Relaxed structures from a DFT study of SiH2Cl2 adsorbed on amorphous Si3N4 with 4.3 NH2 and 4.3 NH per nm²

They can include metastable forms and reference structures, such as a clean host or a free molecule. Learned potentials proposed many of the starting structures, and made any amorphous part.

A slab (Cl2H30N46Si32), relaxed in r2SCAN+rVV10 with the first 39 atoms held:
110
Lattice="10.7284 0 0 0.5929 10.8538 0 0 0 30" pbc="T T F"
H 2.188 4.547 5
H 5.754 2.33 5.18
H 10.494 4.261 5.169
H 3.997 7.335 5.398
H 6.981 8.052 5.417
H 3.483 2.948 5.589
H 6.258 10.457 5.727
H 5.228 4.859 5.786
Si 1.007 4.577 5.898
H 1.956 8.568 6.009
H 10.335 1.802 6.179
N 3.734 6.919 6.282
Si 5.192 1.868 6.478
N 3.711 2.662 6.536
N 8.811 6.255 6.483
H 2.967 10.382 6.474
N 5.474 0.144 6.553
H 8.732 0.884 6.606
H 11.187 8.916 6.608
N 0.959 6.191 6.706
Si 7.428 7.49 6.714
N 8.138 0.096 6.828
Si 4.791 5.75 6.882
Si 2.231 7.385 6.867
N 10.335 8.554 7.019
N 1.193 3.546 7.276
Si 10.277 6.88 7.401
N 3.258 10.443 7.433
Si 10.619 2.415 7.501
N 6.178 6.616 7.522
Si 6.697 0.455 7.707
N 6.376 2.136 7.84
Si 2.889 3.427 7.774
Si 9.291 9.658 7.783
Si 8.696 4.95 7.914
N 7.897 8.588 7.904
N 9.094 3.269 7.985
N 3.942 4.813 8.137
N 2.371 7.853 8.543
Si 2.26 0.793 8.616
N 0.54 1.14 8.562
Si 3.488 9.262 8.631
Si 7.494 3.031 8.84
N 9.805 5.959 8.789
N 7.275 4.743 8.891
N 3.075 2.261 8.995
N 4.981 8.627 9.001
Si 6.64 8.917 9.044
Si 6.429 6.206 9.219
N 7.104 10.531 9.341
N 9.645 10.526 9.313
Si 3.932 5.098 9.819
N 3.425 10.56 9.808
Si 10.526 0.266 9.899
Si 1.962 7.083 10.102
N 7.037 7.593 10.106
N 5.013 6.289 10.242
N 2.305 5.351 10.281
N 7.784 2.464 10.462
Si 10.02 5.755 10.454
Si 8.425 10.335 10.509
Si 3.672 2.445 10.608
N 4.651 3.789 10.582
Si 4.704 7.948 10.622
N 0.965 9.678 10.607
N 10.52 4.119 10.847
N 11.111 7.048 10.775
N 3.031 8 11.141
N 4.742 1.263 11.231
N 10.49 1.362 11.269
Si 9.415 2.762 11.291
Si 1.455 4.236 11.322
Si 4.375 10.705 11.266
Si 10.635 8.582 11.432
N 8.961 8.862 11.364
Si 6.448 1.771 11.549
H 5.107 4.015 11.461
N 8.711 6.021 11.516
N 2.239 2.713 11.572
Si 7.911 7.516 11.566
N 5.256 9.28 11.594
Si 2.139 9.374 11.847
N 7.384 0.385 11.892
Si 1.275 1.412 12.226
H 8.587 5.329 12.249
N 2.935 10.846 12.312
H 5.757 9.105 12.461
H 3.86 5.747 12.676
H 7.883 10.687 12.732
N 6.174 2.835 12.849
N 8.983 3.201 12.909
H 1.106 5.942 12.893
N 0.856 8.824 12.877
N 1.515 5.009 12.962
N 7.059 7.681 13.054
H 6.783 3.571 13.166
H 8.382 2.541 13.39
H 5.336 2.765 13.402
H 6.481 6.921 13.403
H 9.823 3.281 13.475
H 0.931 4.479 13.609
H 0.962 8.206 13.669
N 0.802 1.922 13.812
H 7.622 8.021 13.823
Si 3.324 5.211 13.934
H 0.087 1.34 14.234
H 3.211 3.777 14.268
H 1.584 1.962 14.457
Cl 5.317 5.359 14.912
Cl 2.39 6.546 15.244

A slab (Cl2H30N46Si32), relaxed in r2SCAN+rVV10 with the first 39 atoms held:
110
Lattice="10.7284 0 0 0.5929 10.8538 0 0 0 30" pbc="T T F"
H 2.188 4.547 5
H 5.754 2.33 5.18
H 10.494 4.261 5.169
H 3.997 7.335 5.398
H 6.981 8.052 5.417
H 3.483 2.948 5.589
H 6.258 10.457 5.727
H 5.228 4.859 5.786
Si 1.007 4.577 5.898
H 1.956 8.568 6.009
H 10.335 1.802 6.179
N 3.734 6.919 6.282
Si 5.192 1.868 6.478
N 3.711 2.662 6.536
N 8.811 6.255 6.483
H 2.967 10.382 6.474
N 5.474 0.144 6.553
H 8.732 0.884 6.606
H 11.187 8.916 6.608
N 0.959 6.191 6.706
Si 7.428 7.49 6.714
N 8.138 0.096 6.828
Si 4.791 5.75 6.882
Si 2.231 7.385 6.867
N 10.335 8.554 7.019
N 1.193 3.546 7.276
Si 10.277 6.88 7.401
N 3.258 10.443 7.433
Si 10.619 2.415 7.501
N 6.178 6.616 7.522
Si 6.697 0.455 7.707
N 6.376 2.136 7.84
Si 2.889 3.427 7.774
Si 9.291 9.658 7.783
Si 8.696 4.95 7.914
N 7.897 8.588 7.904
N 9.094 3.269 7.985
N 3.942 4.813 8.137
N 2.371 7.853 8.543
Si 2.263 0.794 8.616
N 0.541 1.135 8.556
Si 3.487 9.259 8.629
Si 7.498 3.029 8.84
N 9.796 5.97 8.783
N 7.275 4.741 8.893
N 3.071 2.264 9.003
N 4.981 8.626 8.996
Si 6.639 8.919 9.039
Si 6.427 6.202 9.217
N 7.102 10.533 9.341
N 9.645 10.523 9.314
Si 3.923 5.091 9.826
N 3.429 10.559 9.808
Si 10.526 0.267 9.891
Si 1.968 7.06 10.104
N 7.029 7.595 10.106
N 5.013 6.28 10.244
N 2.299 5.336 10.29
Si 10.025 5.752 10.439
N 7.794 2.462 10.461
Si 8.423 10.336 10.509
Si 3.655 2.45 10.627
N 4.637 3.79 10.603
Si 4.716 7.941 10.614
N 0.966 9.684 10.614
N 10.512 4.118 10.791
N 11.111 7.05 10.761
N 3.042 7.986 11.138
N 4.742 1.272 11.246
N 10.494 1.364 11.259
Si 9.439 2.774 11.275
Si 4.389 10.704 11.26
Si 1.425 4.244 11.381
Si 10.638 8.574 11.42
N 8.965 8.863 11.363
Si 6.457 1.776 11.547
H 5.107 4.004 11.479
N 8.719 6.028 11.506
N 2.221 2.702 11.596
Si 7.915 7.518 11.558
N 5.263 9.277 11.586
Si 2.157 9.355 11.827
N 7.371 0.379 11.892
Si 1.28 1.374 12.217
H 8.552 5.328 12.218
N 2.949 10.822 12.313
H 5.77 9.108 12.451
H 7.898 10.694 12.744
N 6.219 2.899 12.819
N 9.088 3.224 12.914
N 0.875 8.8 12.873
N 1.284 4.83 13.01
N 7.056 7.66 13.046
H 0.903 5.764 13.108
H 7.03 3.378 13.189
H 9.825 3.797 13.314
H 9.446 0.161 13.399
H 6.508 6.872 13.365
H 5.535 2.674 13.525
H 8.817 2.509 13.578
H 2.12 4.761 13.576
H 0.973 8.118 13.612
H 7.611 8.022 13.815
N 0.816 1.539 13.901
H 0.394 2.425 14.151
H 1.625 1.405 14.5
Si 10.594 10.755 14.72
H 1.123 10.217 15.241
Cl 9.291 9.14 15.304
Cl 9.31 1.405 16.011

A slab (Cl2H30N46Si32), relaxed in r2SCAN+rVV10 with the first 39 atoms held:
110
Lattice="10.7284 0 0 0.5929 10.8538 0 0 0 30" pbc="T T F"
H 2.188 4.547 5
H 5.754 2.33 5.18
H 10.494 4.261 5.169
H 3.997 7.335 5.398
H 6.981 8.052 5.417
H 3.483 2.948 5.589
H 6.258 10.457 5.727
H 5.228 4.859 5.786
Si 1.007 4.577 5.898
H 1.956 8.568 6.009
H 10.335 1.802 6.179
N 3.734 6.919 6.282
Si 5.192 1.868 6.478
N 3.711 2.662 6.536
N 8.811 6.255 6.483
H 2.967 10.382 6.474
N 5.474 0.144 6.553
H 8.732 0.884 6.606
H 11.187 8.916 6.608
N 0.959 6.191 6.706
Si 7.428 7.49 6.714
N 8.138 0.096 6.828
Si 4.791 5.75 6.882
Si 2.231 7.385 6.867
N 10.335 8.554 7.019
N 1.193 3.546 7.276
Si 10.277 6.88 7.401
N 3.258 10.443 7.433
Si 10.619 2.415 7.501
N 6.178 6.616 7.522
Si 6.697 0.455 7.707
N 6.376 2.136 7.84
Si 2.889 3.427 7.774
Si 9.291 9.658 7.783
Si 8.696 4.95 7.914
N 7.897 8.588 7.904
N 9.094 3.269 7.985
N 3.942 4.813 8.137
N 2.371 7.853 8.543
Si 2.264 0.793 8.615
N 0.544 1.14 8.556
Si 3.49 9.262 8.63
Si 7.492 3.031 8.84
N 9.805 5.961 8.79
N 7.276 4.744 8.894
N 3.075 2.262 8.996
N 4.981 8.624 8.998
Si 6.639 8.921 9.042
Si 6.427 6.206 9.22
N 7.104 10.534 9.34
N 9.646 10.536 9.305
Si 3.933 5.093 9.821
N 3.432 10.56 9.807
Si 10.528 0.269 9.889
Si 1.968 7.078 10.104
N 7.027 7.598 10.113
N 5.012 6.285 10.242
N 2.309 5.347 10.291
N 7.781 2.463 10.461
Si 10.024 5.756 10.455
Si 8.428 10.349 10.503
Si 3.667 2.443 10.614
N 4.651 3.783 10.579
Si 4.712 7.946 10.621
N 0.973 9.68 10.595
N 0.389 7.047 10.775
N 10.521 4.122 10.852
N 3.037 7.995 11.145
N 4.742 1.265 11.239
N 10.483 1.361 11.255
Si 9.413 2.762 11.285
Si 1.458 4.233 11.335
N 8.975 8.872 11.337
Si 4.377 10.706 11.27
Si 10.642 8.585 11.415
H 5.103 4.006 11.461
N 8.72 6.037 11.521
Si 6.444 1.778 11.556
N 2.23 2.706 11.576
Si 7.923 7.534 11.559
N 5.251 9.279 11.597
Si 2.146 9.376 11.838
N 7.381 0.39 11.895
Si 1.265 1.403 12.225
H 8.574 5.337 12.243
N 2.935 10.845 12.31
H 5.813 9.126 12.432
H 3.933 5.526 12.671
H 7.859 10.674 12.722
N 6.169 2.857 12.847
N 8.975 3.199 12.903
N 0.856 8.831 12.867
N 1.508 4.969 12.995
H 0.984 5.844 12.971
N 7.107 7.761 13.051
H 6.816 3.555 13.175
H 8.4 2.513 13.38
H 5.339 2.781 13.415
H 6.454 7.076 13.423
H 9.817 3.285 13.463
H 1.014 4.342 13.633
H 0.951 8.212 13.658
N 0.725 1.861 13.799
H 7.7 8.068 13.81
Si 3.291 5.458 13.988
H 10.707 1.272 14.149
H 1.462 1.897 14.492
H 2.487 6.519 14.624
Cl 3.278 3.585 14.924
Cl 5.123 6.097 15.037
